Relaxed structures from a DFT study of Zn on Si's site next to interstitial Li in Si (Fd-3m)

They can include metastable forms, forms that only their symmetry keeps from distorting, and reference structures, such as a clean host or a free molecule. Many lattices were held, and may come from another functional. Learned potentials proposed many of the starting structures, and made any amorphous part.

A supercell with the defect (1 Li, 215 Si and 1 Zn atoms, charge -1), relaxed in r2SCAN:
217
Lattice="16.3327 0 0 0 0 16.3327 0 -16.3327 0" pbc="T T T"
Si 6.128 -15.651 0.68
Si 11.569 -15.652 0.665
Si 0.724 -15.631 0.724
Si 3.407 -12.927 0.682
Si 8.85 -12.933 0.677
Si 14.282 -12.92 0.688
Si 0.68 -10.21 0.68
Si 6.126 -10.209 0.681
Si 11.568 -10.211 0.68
Si 3.403 -7.486 0.68
Si 8.844 -7.49 0.681
Si 14.291 -7.489 0.681
Si 0.682 -4.765 0.682
Si 6.128 -4.762 0.679
Si 11.548 -4.806 0.723
Si 3.407 -2.042 0.68
Si 8.839 -2.031 0.685
Si 14.29 -2.041 0.679
Si 4.767 -14.29 2.04
Si 10.213 -14.295 2.036
Si 15.649 -14.281 2.048
Si 2.042 -11.569 2.042
Si 7.489 -11.571 2.038
Si 12.932 -11.561 2.05
Si 4.765 -8.847 2.041
Si 10.208 -8.849 2.04
Si 15.654 -8.848 2.042
Si 2.043 -6.126 2.042
Si 7.487 -6.124 2.041
Si 4.766 -3.404 2.041
Si 10.198 -3.397 2.047
Si 15.652 -3.402 2.039
Si 7.479 -0.682 2.048
Si 12.926 -0.675 2.035
Si 12.934 -6.144 2.061
Si 2.062 -0.684 2.062
Si 8.847 -15.652 3.401
Si 14.29 -15.654 3.403
Si 3.412 -15.649 3.413
Si 0.681 -12.927 3.408
Si 6.126 -12.929 3.401
Si 11.568 -12.931 3.402
Si 3.403 -10.208 3.403
Si 8.846 -10.209 3.401
Si 14.291 -10.205 3.408
Si 0.681 -7.486 3.403
Si 6.125 -7.486 3.403
Si 11.566 -7.496 3.413
Si 3.403 -4.764 3.403
Si 8.844 -4.764 3.407
Si 14.291 -4.764 3.406
Si 0.68 -2.042 3.406
Si 6.122 -2.041 3.407
Si 11.571 -2.041 3.402
Si 2.04 -14.291 4.767
Si 7.486 -14.29 4.761
Si 12.929 -14.292 4.765
Si 4.764 -11.57 4.764
Si 10.207 -11.569 4.762
Si 15.651 -11.569 4.767
Si 2.042 -8.848 4.765
Si 7.487 -8.846 4.763
Si 12.93 -8.848 4.765
Si 4.765 -6.124 4.764
Si 10.208 -6.123 4.766
Si 15.654 -6.125 4.765
Si 2.043 -3.404 4.765
Si 7.486 -3.401 4.766
Si 12.93 -3.401 4.766
Si 4.765 -0.681 4.764
Si 10.209 -0.679 4.764
Si 15.651 -0.68 4.767
Si 0.679 -15.652 6.129
Si 6.117 -15.65 6.118
Si 11.569 -15.653 6.13
Si 3.4 -12.93 6.127
Si 8.846 -12.93 6.123
Si 14.29 -12.932 6.128
Si 0.68 -10.21 6.127
Si 6.125 -10.208 6.125
Si 11.567 -10.202 6.119
Si 3.403 -7.486 6.125
Si 8.846 -7.484 6.126
Si 14.291 -7.492 6.122
Si 0.68 -4.764 6.127
Si 6.126 -4.764 6.126
Si 11.568 -4.763 6.128
Si 3.407 -2.041 6.121
Si 8.848 -2.042 6.127
Si 14.289 -2.04 6.131
Si 4.761 -14.291 7.486
Si 10.205 -14.288 7.485
Si 15.644 -14.299 7.495
Si 2.038 -11.572 7.489
Si 7.486 -11.569 7.486
Si 12.927 -11.556 7.473
Si 15.651 -8.851 7.486
Si 4.764 -8.847 7.486
Si 10.208 -8.845 7.486
Si 2.042 -6.125 7.485
Si 7.489 -6.121 7.488
Si 12.932 -6.133 7.478
Si 4.767 -3.401 7.485
Si 10.215 -3.395 7.494
Si 15.654 -3.403 7.488
Si 2.05 -0.683 7.478
Si 7.473 -0.678 7.471
Si 12.929 -0.68 7.495
Si 3.4 -15.652 8.848
Si 8.826 -15.656 8.827
Si 6.122 -12.93 8.847
Si 11.573 -12.912 8.829
Si 3.4 -10.21 8.846
Si 8.846 -10.206 8.847
Si 14.29 -10.212 8.849
Si 0.681 -7.491 8.844
Si 6.126 -7.485 8.846
Si 11.568 -7.485 8.848
Si 3.407 -4.765 8.843
Si 14.282 -4.771 8.837
Si 0.686 -2.033 8.838
Si 6.127 -2.042 8.848
Si 14.285 -15.655 8.866
Si 0.675 -12.934 8.851
Si 8.85 -4.76 8.85
Si 11.57 -2.037 8.865
Si 2.035 -14.297 10.214
Si 7.485 -14.287 10.204
Si 12.9 -14.277 10.194
Si 4.761 -11.569 10.207
Si 10.205 -11.568 10.204
Si 15.644 -11.578 10.216
Si 2.041 -8.85 10.208
Si 7.486 -8.845 10.207
Si 12.929 -8.848 10.209
Si 4.767 -6.124 10.207
Si 10.214 -6.118 10.213
Si 15.649 -6.132 10.197
Si 2.049 -3.398 10.197
Si 7.495 -3.395 10.214
Si 12.956 -3.404 10.208
Si 4.765 -0.679 10.208
Si 10.192 -0.65 10.191
Si 15.652 -0.706 10.211
Si 11.524 -15.611 11.529
Si 0.725 -4.808 11.547
Si 0.663 -15.654 11.571
Si 6.129 -15.652 11.569
Si 3.4 -12.931 11.569
Si 8.826 -12.91 11.573
Si 14.285 -12.949 11.572
Si 0.679 -10.212 11.569
Si 6.117 -10.201 11.567
Si 11.569 -10.212 11.57
Si 3.412 -7.496 11.566
Si 8.848 -7.484 11.569
Si 14.29 -7.486 11.571
Si 6.128 -4.763 11.568
Si 11.57 -4.748 11.569
Si 3.403 -2.041 11.57
Si 8.864 -2.036 11.57
Si 14.285 -2.038 11.567
Si 4.765 -14.291 12.928
Si 10.192 -14.274 12.9
Si 2.049 -11.562 12.933
Si 7.472 -11.554 12.927
Si 12.929 -11.578 12.929
Si 4.766 -8.848 12.931
Si 10.209 -8.847 12.928
Si 15.651 -8.85 12.93
Si 2.063 -6.145 12.934
Si 7.48 -6.131 12.932
Si 12.926 -6.118 12.925
Si 4.768 -3.401 12.929
Si 15.695 -3.444 12.858
Si 2.037 -0.675 12.925
Si 7.496 -0.679 12.928
Zn 12.857 -0.602 12.85
Si 15.652 -14.295 12.956
Si 10.212 -3.401 12.953
Li 14.201 -1.948 14.196
Si 3.403 -15.654 14.291
Si 8.864 -15.653 14.286
Si 14.283 -15.651 14.286
Si 0.686 -12.921 14.282
Si 6.127 -12.931 14.291
Si 11.57 -12.948 14.287
Si 3.407 -10.205 14.291
Si 8.848 -10.21 14.291
Si 14.289 -10.214 14.29
Si 0.68 -7.49 14.292
Si 6.122 -7.49 14.29
Si 11.571 -7.485 14.29
Si 3.407 -4.763 14.291
Si 8.839 -4.768 14.281
Si 14.291 -4.762 14.291
Si 0.68 -2.041 14.29
Si 6.131 -2.039 14.289
Si 11.569 -2.032 14.282
Si 2.048 -14.28 15.648
Si 7.494 -14.298 15.645
Si 10.215 -11.577 15.645
Si 10.198 -6.13 15.647
Si 12.955 -14.292 15.653
Si 4.767 -11.568 15.651
Si 15.653 -11.571 15.653
Si 2.043 -8.848 15.653
Si 7.486 -8.849 15.651
Si 12.93 -8.849 15.65
Si 4.767 -6.125 15.653
Si 15.653 -6.123 15.652
Si 2.041 -3.403 15.652
Si 7.49 -3.402 15.651
Si 12.859 -3.443 15.692
Si 4.768 -0.68 15.65
Si 10.212 -0.703 15.651
Si 15.694 -0.609 15.692
